Relaxed point defects in CsTiLiAs2 (I-4m2)

Each is one defect in a periodic cell, named by the atoms that it adds and removes. Nearby atoms may have rearranged, and its site needn't be the most stable one. Unless it was free, the lattice is the bulk crystal's, which may come from another functional.

As in place of one Cs atom (As21Cs9Li10Ti10, charge +4), loosely relaxed in r2SCAN+rVV10:
50
Lattice="2.1177 -6.3531 7.4121 2.1177 -6.3531 -7.4121 12.7061 4.2354 0" pbc="T T T"
As 12.737 -1.109 -5.07
As 8.444 -4.059 -4.91
As 12.704 -3.658 -4.921
As 4.171 -4.281 -4.717
Ti 6.416 -8.253 -3.686
Li 8.561 -6.266 -3.727
Ti 2.029 -4.636 -3.661
Ti 10.648 -0.433 -3.707
Ti 10.506 -4.07 -3.585
Ti 14.947 -3.918 -3.649
Ti 6.366 -4.185 -3.534
Li 3.965 -2.19 -3.323
Li 8.355 -2.113 -3.322
Li 4.346 -6.259 -3.201
As 1.25 -2.365 -2.826
Li 12.692 -2.293 -2.778
As 14.946 -6.206 -2.581
As 10.736 -6.275 -2.521
As 6.555 -6.295 -2.21
As 6.202 -2.092 -2.174
As 10.427 -2.154 -1.977
As 2.234 -6.389 -1.941
Cs 12.886 -8.557 -0.347
Cs 4.54 -8.645 0.045
Cs 3.928 0.177 -0.027
Cs 8.599 -8.424 0.083
Cs 12.511 -4.45 0.084
Cs 4.342 -4.135 0.112
Cs 8.333 0.064 0.145
Cs 8.454 -4.319 0.244
Cs 12.584 0.347 0.188
As 14.805 -2.095 1.839
Li 14.857 -4.61 2.39
As 6.388 -2.081 2.441
As 2.17 -1.717 2.474
As 6.169 -6.533 2.612
As 10.614 -6.478 2.621
As 10.779 -2.225 2.621
Li 2.119 -4.077 3.152
Li 10.696 0.088 3.49
Ti 3.865 -6.396 3.561
Ti 13.079 -2.133 3.576
Li 6.317 -4.288 3.65
Ti 8.529 -2.139 3.727
Ti 8.363 -6.425 3.824
Li 10.749 -4.348 3.944
As 13.487 -4.493 4.523
As 4.093 -4.211 4.804
As 8.44 -4.254 5.03
As 2.084 -5.347 5.609

As in place of one Cs atom (As21Cs9Li10Ti10, charge +1, atomic moments summing to 0.5 μB), relaxed in r2SCAN+rVV10:
50
Lattice="2.1177 -6.3531 7.4121 2.1177 -6.3531 -7.4121 12.7061 4.2354 0" pbc="T T T"
As 3.001 -6.339 -5.768
As 8.48 -4.266 -5.075
As 4.269 -4.387 -5.046
As 12.636 -4.155 -5.015
Li 8.539 -6.363 -3.754
Li 8.44 -2.131 -3.787
Ti 2.026 -4.352 -3.733
Ti 6.46 -4.315 -3.698
Ti 10.557 -4.217 -3.675
Ti 14.72 -4.103 -3.72
Li 12.61 -2.098 -3.602
Li 4.238 -6.364 -3.348
As 14.799 -6.258 -2.505
As 2.098 -2.182 -2.508
As 6.312 -2.181 -2.482
As 10.611 -6.363 -2.403
As 10.486 -2.101 -2.356
As 6.477 -6.372 -2.318
As 14.712 -2.103 -2.208
Cs 4.157 -0.018 -0.174
Cs 12.878 -8.45 -0.066
Cs 4.218 -8.714 -0.032
Cs 8.545 -8.525 -0.04
Cs 4.228 -4.237 -0.025
Cs 8.483 -4.226 0.004
Cs 12.655 -4.242 0.009
Cs 8.424 0.033 -0.05
Cs 12.624 0.23 -0.022
As 6.317 -6.416 2.304
As 10.548 -6.379 2.314
As 6.374 -2.086 2.306
As 10.578 -2.09 2.322
As 14.798 -2.089 2.299
As 14.76 -6.396 2.41
As 2.122 -1.97 2.363
Li 6.306 -8.542 3.592
Ti 4.19 -6.378 3.627
Ti 8.443 -6.378 3.63
Li 6.354 -4.252 3.557
Li 2.076 -4.182 3.603
Li 10.56 -4.235 3.594
Li 14.782 -4.229 3.624
Li 10.567 0.034 3.607
Ti 12.628 -6.355 3.694
Ti 4.35 -2.06 3.685
Ti 8.492 -2.118 3.671
Ti 12.691 -2.083 3.66
As 8.452 -4.261 4.944
As 4.229 -4.194 4.873
As 12.661 -4.215 4.937

As in place of one Cs atom (As21Cs9Li10Ti10, charge +3, atomic moments summing to 0.6 μB), loosely relaxed in r2SCAN+rVV10:
50
Lattice="2.1177 -6.3531 7.4121 2.1177 -6.3531 -7.4121 12.7061 4.2354 0" pbc="T T T"
As 12.719 -0.906 -5.114
As 8.442 -4.114 -4.928
As 12.717 -3.851 -4.889
As 4.161 -4.227 -4.734
Ti 6.379 -8.27 -3.721
Li 8.538 -6.296 -3.699
Ti 1.99 -4.57 -3.691
Ti 14.927 -3.969 -3.691
Ti 10.684 -0.346 -3.723
Ti 6.359 -4.191 -3.557
Ti 10.524 -4.127 -3.599
Li 8.389 -2.115 -3.411
Li 4.311 -6.261 -3.314
Li 3.984 -2.166 -3.299
Li 12.691 -2.282 -2.941
As 1.242 -2.313 -2.716
As 14.976 -6.246 -2.556
As 10.689 -6.32 -2.454
As 6.497 -6.306 -2.237
As 6.246 -2.093 -2.197
As 10.46 -2.157 -2.055
As 2.207 -6.384 -2.025
Cs 12.906 -8.582 -0.296
Cs 4.475 -8.628 0.048
Cs 12.568 -4.42 0.042
Cs 3.948 0.184 -0.024
Cs 8.57 -8.424 0.082
Cs 4.331 -4.153 0.081
Cs 8.377 0.03 0.141
Cs 8.468 -4.308 0.211
Cs 12.569 0.249 0.208
As 2.114 -6.31 1.869
As 6.385 -2.098 2.444
As 2.164 -1.76 2.402
Li 14.821 -4.556 2.523
As 6.173 -6.52 2.629
As 10.628 -6.445 2.584
As 10.776 -2.224 2.609
Li 2.136 -4.078 3.195
Ti 3.863 -6.385 3.605
Ti 13.072 -2.12 3.596
Li 10.68 0.048 3.599
Li 6.318 -4.288 3.689
Ti 8.529 -2.143 3.74
Ti 8.391 -6.415 3.811
Li 10.748 -4.337 3.923
As 13.482 -4.426 4.679
As 4.108 -4.181 4.855
As 8.459 -4.26 5.046
As 2.121 -5.376 5.651

As in place of one Cs atom (As21Cs9Li10Ti10, charge -1, atomic moments summing to 0.8 μB), loosely relaxed in r2SCAN+rVV10:
50
Lattice="2.1177 -6.3531 7.4121 2.1177 -6.3531 -7.4121 12.7061 4.2354 0" pbc="T T T"
As 8.509 -4.291 -5.021
As 4.345 -4.247 -5.048
As 12.743 -4.355 -4.935
Ti 2.17 -4.267 -3.885
Li 12.732 -2.143 -3.818
Li 4.287 -6.361 -3.714
Li 8.504 -6.394 -3.695
Ti 6.405 -4.256 -3.681
Ti 10.617 -4.294 -3.667
Li 8.487 -2.16 -3.702
Li 4.269 -2.14 -3.724
Ti 14.864 -4.221 -3.625
Li 12.748 -6.399 -3.516
As 2.089 -2.203 -2.525
As 6.401 -6.369 -2.358
As 2.123 -6.295 -2.434
As 10.64 -2.126 -2.418
As 10.589 -6.396 -2.301
As 6.372 -2.134 -2.347
As 14.881 -6.348 -2.15
Cs 12.608 -8.723 -0.001
Cs 8.506 -8.533 0.01
Cs 4.397 -8.302 0
As 15.842 -7.318 -0.047
Cs 4.224 -4.23 -0.02
Cs 8.498 -4.248 0.022
Cs 12.705 -4.148 0.021
Cs 4.051 -0.068 -0.002
Cs 8.514 -0.051 -0.011
Cs 12.724 0.221 -0.021
As 14.842 -6.432 2.098
As 10.559 -6.418 2.333
As 6.363 -6.358 2.389
As 2.111 -6.285 2.389
As 6.394 -2.142 2.379
As 2.147 -2.169 2.453
As 10.647 -2.086 2.462
Li 14.841 -4.285 3.472
Ti 12.707 -6.44 3.558
Li 10.608 -4.284 3.649
Ti 4.226 -6.352 3.719
Ti 8.473 -6.384 3.71
Li 6.383 -4.255 3.707
Ti 4.274 -2.149 3.73
Ti 8.502 -2.139 3.736
Li 2.136 -4.24 3.825
Ti 12.762 -2.145 3.819
As 12.773 -4.372 4.89
As 8.496 -4.28 5.039
As 4.281 -4.249 5.058

As in place of one Li atom (As21Cs10Li9Ti10, charge +2), relaxed in r2SCAN+rVV10:
50
Lattice="2.1177 -6.3531 7.4121 2.1177 -6.3531 -7.4121 12.7061 4.2354 0" pbc="T T T"
As 12.681 -4.127 -5.105
As 4.242 -4.336 -5.019
As 8.488 -4.236 -5.022
Ti 6.444 -8.347 -3.712
Li 8.537 -6.319 -3.677
Ti 6.38 -4.258 -3.711
Ti 2.109 -4.238 -3.73
Ti 10.603 -4.195 -3.706
Ti 14.695 -4.06 -3.714
Li 4.265 -2.209 -3.732
Li 8.463 -2.122 -3.702
Li 12.661 -2.03 -3.73
Li 4.23 -6.318 -3.468
As 14.802 -6.321 -2.483
As 10.689 -6.347 -2.426
As 6.348 -2.15 -2.385
As 10.579 -2.089 -2.384
As 6.433 -6.35 -2.314
As 2.191 -2.174 -2.311
As 14.737 -2.06 -2.307
Cs 4.256 -8.515 -0.043
Cs 8.514 -8.49 0.013
Cs 12.643 -8.46 0.013
Cs 16.899 -8.424 -0.047
Cs 12.656 -4.252 -0.01
Cs 4.25 -4.245 0.02
Cs 8.495 -4.239 -0.018
Cs 4.273 0.008 -0.015
Cs 8.43 0.002 -0.023
Cs 12.672 0.008 0.017
As 6.36 -6.464 2.309
As 10.569 -2.191 2.336
As 6.356 -2.044 2.34
As 10.555 -6.362 2.387
As 14.8 -6.259 2.393
As 14.832 -2.269 2.408
As 2.089 -1.967 2.407
Li 6.335 -4.256 3.472
Li 10.595 0.02 3.469
As 2.111 -4.234 3.577
Ti 4.347 -6.525 3.702
Ti 8.441 -6.397 3.704
Ti 12.66 -6.337 3.701
Li 10.51 -4.274 3.724
Ti 12.6 -2.244 3.695
Ti 8.465 -2.118 3.701
Li 14.813 -4.275 3.939
As 4.248 -4.262 4.935
As 8.361 -4.243 4.981
As 12.611 -4.243 5.094

As in place of one Li atom (As21Cs10Li9Ti10, charge +4), loosely relaxed in r2SCAN+rVV10:
50
Lattice="2.1177 -6.3531 7.4121 2.1177 -6.3531 -7.4121 12.7061 4.2354 0" pbc="T T T"
Cs 14.779 -2.135 -7.393
As 12.734 -4.178 -5.069
As 4.239 -4.349 -5.041
As 8.502 -4.253 -5.02
Ti 2.109 -4.237 -3.76
Li 4.252 -2.193 -3.768
Li 12.675 -2.045 -3.77
Ti 6.455 -8.39 -3.701
Li 8.541 -6.332 -3.67
Ti 6.386 -4.26 -3.736
Ti 10.603 -4.2 -3.702
Ti 14.723 -4.143 -3.714
Li 8.464 -2.119 -3.73
Li 4.243 -6.393 -3.597
As 6.41 -6.386 -2.366
As 10.705 -6.344 -2.404
As 6.344 -2.154 -2.421
As 2.156 -2.121 -2.389
As 10.586 -2.084 -2.421
As 14.773 -2.116 -2.391
As 14.871 -6.346 -2.348
Cs 4.291 -4.24 -0.085
Cs 12.635 0 -0.086
Cs 12.639 -8.495 0.05
Cs 4.259 -8.45 0.02
Cs 8.474 -4.229 -0.024
Cs 12.623 -4.218 -0.001
Cs 4.302 -0.027 0
Cs 8.45 -0.01 -0.024
Cs 8.518 -8.445 0.051
As 6.309 -6.41 2.348
As 2.097 -6.253 2.357
As 10.544 -6.338 2.394
As 14.804 -6.24 2.375
As 2.125 -2.22 2.352
As 10.574 -2.176 2.372
As 6.349 -2.073 2.376
Li 10.608 0.005 3.538
Li 6.317 -4.247 3.556
Ti 4.319 -6.445 3.703
Ti 8.442 -6.39 3.712
Ti 12.656 -6.329 3.679
Li 10.505 -4.261 3.748
As 2.11 -4.235 3.728
Ti 12.585 -2.203 3.706
Ti 8.461 -2.121 3.741
Li 14.804 -4.197 3.819
As 8.345 -4.247 5.017
As 12.638 -4.203 5.049
As 4.168 -4.242 5.074

As in place of one Li atom (As21Cs10Li9Ti10, charge -2), relaxed in r2SCAN+rVV10:
50
Lattice="2.1177 -6.3531 7.4121 2.1177 -6.3531 -7.4121 12.7061 4.2354 0" pbc="T T T"
Cs 14.751 -2.115 -7.382
As 4.238 -4.186 -5.084
As 8.461 -4.262 -5.043
As 12.737 -4.332 -4.955
Li 4.217 -6.362 -3.914
Li 8.394 -6.421 -3.735
Ti 15.002 -4.437 -3.718
Ti 6.315 -4.265 -3.719
Ti 10.577 -4.264 -3.706
Ti 2.111 -4.24 -3.734
Li 12.729 -2.168 -3.742
Li 8.463 -2.114 -3.745
Li 12.666 -6.353 -3.532
As 2.174 -6.41 -2.502
As 6.25 -6.439 -2.492
As 2.057 -2.084 -2.471
As 6.35 -2.124 -2.394
As 10.581 -2.107 -2.402
As 10.504 -6.356 -2.34
As 14.631 -6.305 -2.038
Cs 4.218 -4.252 -0.097
Cs 12.688 0.005 -0.1
Cs 12.7 -8.531 0.022
Cs 4.286 -8.441 0.03
Cs 8.46 -8.399 0.025
Cs 8.431 -4.234 0.009
Cs 12.611 -4.162 -0.011
Cs 4.301 -0.069 0.003
Cs 8.498 -0.015 0.017
As 14.815 -2.195 2.007
As 2.072 -2.001 2.018
As 14.808 -6.375 2.328
As 10.579 -6.313 2.381
As 6.293 -2.222 2.438
As 6.32 -6.265 2.453
As 10.633 -2.025 2.472
Li 14.826 -4.206 3.523
Li 6.322 -8.423 3.688
Ti 8.466 -6.319 3.719
Ti 12.73 -6.318 3.696
Ti 4.087 -6.205 3.71
As 2.232 -4.371 3.722
Li 10.64 -4.17 3.714
Ti 4.006 -2.363 3.67
Ti 8.454 -2.116 3.7
Ti 12.912 -1.886 3.734
Li 6.349 -4.23 3.881
As 12.793 -4.161 4.956
As 8.509 -4.221 5.083
As 4.368 -4.246 5.399

As in place of one Li atom (As21Cs10Li9Ti10, charge +3, atomic moments summing to 0.8 μB), loosely relaxed in r2SCAN+rVV10:
50
Lattice="2.1177 -6.3531 7.4121 2.1177 -6.3531 -7.4121 12.7061 4.2354 0" pbc="T T T"
As 12.694 -4.14 -5.099
As 4.243 -4.357 -5.022
As 8.492 -4.244 -5.018
Ti 6.448 -8.383 -3.711
Li 8.542 -6.327 -3.672
Ti 6.386 -4.266 -3.717
Ti 2.109 -4.237 -3.739
Ti 10.602 -4.194 -3.703
Ti 14.69 -4.09 -3.714
Li 4.265 -2.21 -3.75
Li 8.463 -2.121 -3.712
Li 12.661 -2.029 -3.747
Li 4.233 -6.368 -3.514
As 10.701 -6.346 -2.42
As 14.821 -6.318 -2.421
As 6.347 -2.157 -2.399
As 10.58 -2.082 -2.398
As 6.426 -6.382 -2.34
As 2.181 -2.153 -2.343
As 14.747 -2.079 -2.339
Cs 4.261 -8.497 -0.017
Cs 8.523 -8.476 0.034
Cs 12.636 -8.471 0.032
Cs 16.895 -8.444 -0.02
Cs 4.27 -4.244 -0.027
Cs 8.489 -4.238 -0.023
Cs 12.64 -4.237 -0.005
Cs 4.286 -0.006 -0.007
Cs 8.434 0.002 -0.026
Cs 12.653 0.007 -0.028
As 6.347 -6.45 2.315
As 2.127 -6.366 2.384
As 10.551 -6.351 2.392
As 14.801 -6.238 2.392
As 10.575 -2.184 2.35
As 2.092 -2.107 2.384
As 6.35 -2.055 2.353
Li 6.33 -4.258 3.489
Li 10.598 0.02 3.484
Ti 4.351 -6.497 3.697
Ti 8.442 -6.399 3.708
Ti 12.655 -6.327 3.696
Li 10.504 -4.266 3.733
As 2.11 -4.235 3.67
Ti 12.594 -2.208 3.697
Ti 8.463 -2.118 3.717
Li 14.811 -4.225 3.895
As 4.226 -4.271 4.995
As 8.349 -4.244 4.99
As 12.62 -4.206 5.069

As in place of one Li atom (As21Cs10Li9Ti10, charge +1, atomic moments summing to 0.9 μB), relaxed in r2SCAN+rVV10:
50
Lattice="2.1177 -6.3531 7.4121 2.1177 -6.3531 -7.4121 12.7061 4.2354 0" pbc="T T T"
As 12.677 -4.136 -5.101
As 4.246 -4.327 -5.02
As 8.487 -4.235 -5.026
Ti 6.423 -8.349 -3.717
Li 8.531 -6.322 -3.681
Ti 6.374 -4.256 -3.711
Ti 2.107 -4.234 -3.723
Ti 10.602 -4.2 -3.71
Ti 14.71 -4.066 -3.715
Li 4.26 -2.198 -3.734
Li 8.462 -2.119 -3.708
Li 12.664 -2.038 -3.732
Li 4.229 -6.311 -3.476
As 14.809 -6.311 -2.467
As 10.681 -6.344 -2.414
As 6.349 -2.145 -2.382
As 10.577 -2.09 -2.382
As 6.43 -6.341 -2.307
As 2.186 -2.17 -2.305
As 14.741 -2.061 -2.301
Cs 4.263 -8.521 -0.039
Cs 8.508 -8.493 0.018
Cs 12.649 -8.469 0.009
Cs 16.896 -8.425 -0.042
Cs 12.653 -4.26 -0.007
Cs 4.25 -4.247 0.023
Cs 8.496 -4.246 -0.014
Cs 4.272 0.003 -0.015
Cs 8.436 -0.007 -0.02
Cs 12.672 0.004 0.02
As 6.365 -6.448 2.315
As 10.564 -2.182 2.338
As 6.36 -2.049 2.341
As 10.552 -6.357 2.383
As 14.799 -6.268 2.387
As 14.834 -2.308 2.376
As 2.085 -1.948 2.393
Li 6.333 -4.25 3.494
As 2.114 -4.25 3.533
Li 10.597 0.018 3.49
Ti 4.323 -6.516 3.692
Ti 8.44 -6.389 3.7
Ti 12.667 -6.334 3.698
Li 10.516 -4.268 3.723
Ti 12.627 -2.239 3.682
Ti 8.463 -2.117 3.694
Li 14.813 -4.285 3.929
As 4.245 -4.247 4.958
As 8.369 -4.241 4.996
As 12.615 -4.245 5.099

As in place of one Ti atom (As21Cs10Li10Ti9, charge +1), relaxed in r2SCAN+rVV10:
50
Lattice="2.1177 -6.3531 7.4121 2.1177 -6.3531 -7.4121 12.7061 4.2354 0" pbc="T T T"
As 4.193 -4.24 -5.12
As 8.422 -4.235 -5.02
As 12.705 -4.215 -5.048
Ti 6.354 -8.48 -3.69
Li 8.465 -6.352 -3.697
Li 4.218 -6.334 -3.702
Li 12.707 -6.335 -3.717
As 2.122 -4.238 -3.716
Ti 6.341 -4.236 -3.68
Ti 10.581 -4.23 -3.717
Ti 14.822 -4.216 -3.735
Li 4.224 -2.139 -3.709
Li 8.475 -2.119 -3.695
Li 12.722 -2.1 -3.721
Ti 10.606 -0.001 -3.683
As 6.339 -6.35 -2.368
As 10.595 -6.335 -2.383
As 14.833 -6.299 -2.396
As 6.344 -2.121 -2.371
As 10.608 -2.114 -2.373
As 2.114 -6.302 -2.302
As 2.125 -2.171 -2.301
Cs 4.253 -8.468 -0.006
Cs 8.481 -8.452 -0.023
Cs 12.699 -8.494 -0.023
Cs 4.237 -4.24 0.02
Cs 8.472 -4.228 0.01
Cs 12.68 -4.201 0.002
Cs 4.266 -0.032 0.002
Cs 8.477 -0.009 0.006
Cs 12.708 0.003 0.021
Cs 12.693 4.229 -0.004
As 14.874 -6.349 2.289
As 6.362 -6.379 2.371
As 10.642 -6.359 2.394
As 2.118 -2.098 2.376
As 6.345 -2.119 2.401
As 10.603 -2.118 2.401
As 14.828 -2.139 2.376
Ti 4.24 -6.376 3.679
Ti 8.485 -6.36 3.696
Li 6.359 -4.255 3.695
Li 14.842 -4.255 3.707
Li 2.12 -4.236 3.683
Li 10.603 -4.238 3.712
Ti 8.473 -2.117 3.718
Ti 12.709 -2.108 3.724
As 4.234 -4.289 5.013
As 8.474 -4.252 5.027
As 12.73 -4.236 5.044

Cs in place of one As atom (As19Cs11Li10Ti10, charge +2, atomic moments summing to 1.6 μB), relaxed in r2SCAN+rVV10:
50
Lattice="2.1177 -6.3531 7.4121 2.1177 -6.3531 -7.4121 12.7061 4.2354 0" pbc="T T T"
As 12.592 -4.304 -5.044
As 4.347 -4.166 -5.05
As 8.471 -4.234 -4.906
Ti 14.83 -4.722 -4.096
Ti 2.113 -3.754 -4.09
Li 4.291 -6.366 -4.015
Li 12.652 -2.105 -4.014
Ti 6.355 -8.494 -3.664
Ti 10.589 0.023 -3.663
Li 8.405 -6.351 -3.563
Li 12.635 -6.399 -3.59
Ti 10.572 -4.255 -3.602
Ti 6.367 -4.212 -3.605
Li 4.308 -2.071 -3.596
Li 8.539 -2.119 -3.557
As 6.175 -6.367 -2.333
As 10.551 -6.375 -2.297
As 14.85 -6.407 -2.325
As 2.098 -2.061 -2.326
As 6.392 -2.096 -2.297
As 10.772 -2.101 -2.325
Cs 14.814 -2.127 -1.475
Cs 4.511 -8.681 -0.01
Cs 12.684 -8.55 0.006
Cs 8.548 -8.478 0.032
Cs 8.47 -4.235 0.048
Cs 8.395 0.01 0.031
Cs 4.258 0.078 0.007
Cs 12.427 0.224 -0.005
Cs 12.46 -4.472 0.141
Cs 4.473 -4.006 0.132
As 2.12 -6.353 2.25
As 14.738 -6.281 2.292
As 2.209 -2.191 2.293
As 6.398 -6.388 2.374
As 6.342 -2.066 2.449
As 10.547 -2.08 2.372
As 10.601 -6.408 2.453
Ti 4.256 -6.386 3.622
Ti 12.686 -2.082 3.622
Li 2.187 -4.314 3.698
Li 6.377 -4.252 3.677
Li 10.569 -4.218 3.676
Li 14.759 -4.157 3.697
Ti 8.493 -6.357 3.752
Ti 8.449 -2.113 3.75
As 4.268 -4.298 4.988
As 8.473 -4.234 5.041
As 12.679 -4.17 4.987
Cs 2.117 -6.352 7.365

Cs in place of one As atom (As19Cs11Li10Ti10, charge +4), relaxed in r2SCAN+rVV10:
50
Lattice="2.1177 -6.3531 7.4121 2.1177 -6.3531 -7.4121 12.7061 4.2354 0" pbc="T T T"
Cs 2.119 -6.349 -7.252
As 8.472 -4.239 -4.994
As 12.669 -4.506 -4.934
As 4.262 -3.962 -4.934
Li 4.723 -6.353 -4.606
Li 12.21 -2.118 -4.61
Li 8.347 -6.376 -3.723
Li 8.6 -2.102 -3.724
Ti 10.522 -4.346 -3.628
Ti 6.415 -4.128 -3.631
Li 12.581 -6.407 -3.122
Li 4.371 -2.081 -3.113
Cs 2.118 -6.346 -2.702
As 6.159 -6.347 -2.526
As 10.786 -2.132 -2.524
As 10.365 -6.408 -2.248
As 14.863 -6.436 -2.166
As 6.587 -2.071 -2.242
As 2.105 -2.052 -2.146
Cs 4.288 -8.454 -0.295
Cs 12.654 -0.025 -0.289
Cs 12.514 -8.581 -0.039
Cs 8.46 -8.468 0.019
Cs 8.477 -0.006 0.016
Cs 4.431 0.109 -0.034
Cs 12.644 -4.251 0.102
Cs 4.31 -4.238 0.108
Cs 8.476 -4.241 0.073
As 10.629 -6.364 2.36
As 2.04 -2.378 2.449
As 6.321 -2.115 2.358
As 6.237 -6.661 2.479
As 2.153 -6.395 2.502
As 14.906 -6.096 2.464
As 10.725 -1.826 2.472
Ti 4.316 -9.146 2.945
Ti 12.62 0.701 2.948
Li 6.364 -4.307 3.557
Li 10.585 -4.169 3.556
Ti 8.534 -6.427 3.69
Ti 12.714 -6.269 3.701
Ti 4.231 -2.203 3.694
Ti 8.416 -2.05 3.683
Ti 12.711 -2.174 3.845
Ti 4.263 -6.312 3.873
Li 2.236 -4.352 4.059
Li 14.728 -4.146 4.112
As 8.475 -4.236 4.843
As 12.557 -4.256 5.148
As 4.389 -4.205 5.144

Cs in place of one As atom (As19Cs11Li10Ti10, charge +1, atomic moments summing to 1 μB), loosely relaxed in r2SCAN+rVV10:
50
Lattice="2.1177 -6.3531 7.4121 2.1177 -6.3531 -7.4121 12.7061 4.2354 0" pbc="T T T"
As 12.589 -4.286 -5.07
As 4.378 -4.174 -5.096
As 8.477 -4.232 -4.922
Ti 14.836 -4.619 -4.08
Ti 2.105 -3.898 -4.082
Li 4.204 -6.352 -3.99
Li 12.741 -2.093 -3.98
Ti 6.338 -8.475 -3.674
Ti 10.605 0.01 -3.683
Li 12.648 -6.381 -3.63
Li 8.409 -6.342 -3.561
Ti 6.348 -4.221 -3.636
Ti 10.589 -4.242 -3.63
Li 4.293 -2.095 -3.647
Li 8.533 -2.123 -3.554
As 2.111 -2.107 -2.359
As 6.166 -6.363 -2.327
As 10.565 -6.365 -2.31
As 14.845 -6.378 -2.346
As 6.374 -2.095 -2.309
As 10.781 -2.099 -2.322
Cs 14.812 -2.156 -1.314
Cs 4.523 -8.694 0.031
Cs 8.554 -8.466 0.018
Cs 12.687 -8.542 -0.003
Cs 8.459 -4.234 0.031
Cs 8.399 0.004 0.021
Cs 4.257 0.062 -0.005
Cs 12.417 0.249 0.026
Cs 12.424 -4.484 0.147
Cs 4.49 -3.994 0.142
As 2.122 -6.354 2.292
As 14.71 -6.279 2.254
As 2.225 -2.185 2.272
As 6.382 -6.372 2.375
As 10.558 -2.091 2.373
As 10.59 -6.414 2.452
As 6.349 -2.057 2.45
Ti 12.693 -2.087 3.647
Ti 4.253 -6.387 3.657
Li 2.179 -4.292 3.694
Li 6.369 -4.238 3.684
Li 10.573 -4.228 3.683
Li 14.775 -4.187 3.69
Ti 8.458 -2.108 3.747
Ti 8.477 -6.359 3.75
As 4.263 -4.282 4.997
As 8.472 -4.23 5.045
As 12.687 -4.183 4.993
Cs 2.123 -6.355 7.367

Cs in place of one As atom (As19Cs11Li10Ti10, charge +5, atomic moments summing to 0.4 μB), relaxed in r2SCAN+rVV10:
50
Lattice="2.1177 -6.3531 7.4121 2.1177 -6.3531 -7.4121 12.7061 4.2354 0" pbc="T T T"
Cs 2.117 -6.349 -7.243
As 8.472 -4.234 -5.001
As 12.659 -4.54 -4.888
As 4.269 -3.915 -4.886
Li 4.743 -6.354 -4.729
Li 12.188 -2.111 -4.724
Li 8.324 -6.379 -3.747
Li 8.621 -2.096 -3.739
Ti 10.503 -4.359 -3.62
Ti 6.436 -4.112 -3.624
Li 12.564 -6.408 -3.058
Li 4.389 -2.085 -3.048
Cs 2.122 -6.349 -2.707
As 6.111 -6.35 -2.58
As 10.831 -2.122 -2.569
As 10.325 -6.416 -2.242
As 6.626 -2.064 -2.229
As 14.863 -6.469 -2.144
As 2.116 -2.025 -2.11
Cs 4.29 -8.466 -0.308
Cs 12.658 -0.024 -0.291
Cs 12.464 -8.599 -0.055
Cs 8.456 -8.466 0.013
Cs 8.482 0.001 0.022
Cs 4.482 0.134 -0.049
Cs 4.315 -4.254 0.095
Cs 8.479 -4.24 0.087
Cs 12.637 -4.242 0.082
As 10.634 -6.358 2.349
As 6.312 -2.12 2.342
As 6.224 -6.716 2.484
As 2.167 -6.426 2.507
As 14.917 -6.047 2.51
As 2.022 -2.416 2.484
As 10.744 -1.773 2.478
Ti 4.325 -9.072 2.973
Ti 12.597 0.639 2.971
Li 6.37 -4.32 3.509
Li 10.577 -4.154 3.513
Ti 8.547 -6.444 3.681
Ti 12.7 -6.252 3.7
Ti 4.235 -2.216 3.678
Ti 8.403 -2.035 3.669
Ti 4.275 -6.297 3.901
Ti 12.708 -2.198 3.866
Li 2.24 -4.356 4.093
Li 14.725 -4.154 4.187
As 8.474 -4.237 4.795
As 4.419 -4.196 5.149
As 12.516 -4.262 5.166

Li in place of one As atom (As19Cs10Li11Ti10, charge +3, atomic moments summing to 0.5 μB), relaxed in r2SCAN+rVV10:
50
Lattice="2.1177 -6.3531 7.4121 2.1177 -6.3531 -7.4121 12.7061 4.2354 0" pbc="T T T"
As 4.209 -4.246 -5.006
As 12.736 -4.214 -4.991
As 8.473 -4.232 -4.92
Ti 14.836 -4.413 -3.795
Ti 2.118 -4.065 -3.788
Ti 6.321 -8.447 -3.712
Li 4.177 -6.343 -3.701
Li 12.783 -2.134 -3.65
Ti 10.623 -0.034 -3.704
Li 8.429 -6.341 -3.574
Ti 10.595 -4.251 -3.641
Ti 6.346 -4.213 -3.644
Li 8.515 -2.132 -3.556
As 14.89 -6.43 -2.489
As 2.062 -2.044 -2.485
As 10.608 -6.381 -2.374
As 6.335 -2.087 -2.368
As 6.219 -6.352 -2.325
As 10.723 -2.123 -2.306
Li 2.128 -6.36 -0.564
Cs 12.731 -8.585 -0.054
Cs 4.212 0.113 -0.053
Cs 4.478 -8.723 -0.019
Cs 8.542 -8.488 -0.015
Cs 8.47 -4.239 -0.002
Cs 8.396 0.02 -0.007
Cs 12.462 0.249 -0.013
Cs 12.527 -4.539 0.061
Cs 4.421 -3.942 0.058
As 2.121 -6.36 1.997
As 6.386 -6.359 2.299
As 14.891 -6.441 2.348
As 2.062 -2.051 2.331
As 10.56 -2.116 2.298
As 10.632 -6.445 2.42
As 6.314 -2.039 2.417
Li 2.132 -4.284 3.448
Ti 4.24 -6.339 3.487
Li 14.816 -4.199 3.451
Ti 12.705 -2.138 3.486
Li 6.357 -4.231 3.632
Li 10.592 -4.247 3.624
Li 6.369 -8.427 3.691
Ti 8.488 -6.354 3.677
Ti 8.457 -2.118 3.676
Li 10.576 -0.043 3.69
As 4.19 -4.286 4.864
As 12.755 -4.189 4.864
As 8.476 -4.237 4.973
Cs 14.822 -2.12 7.323
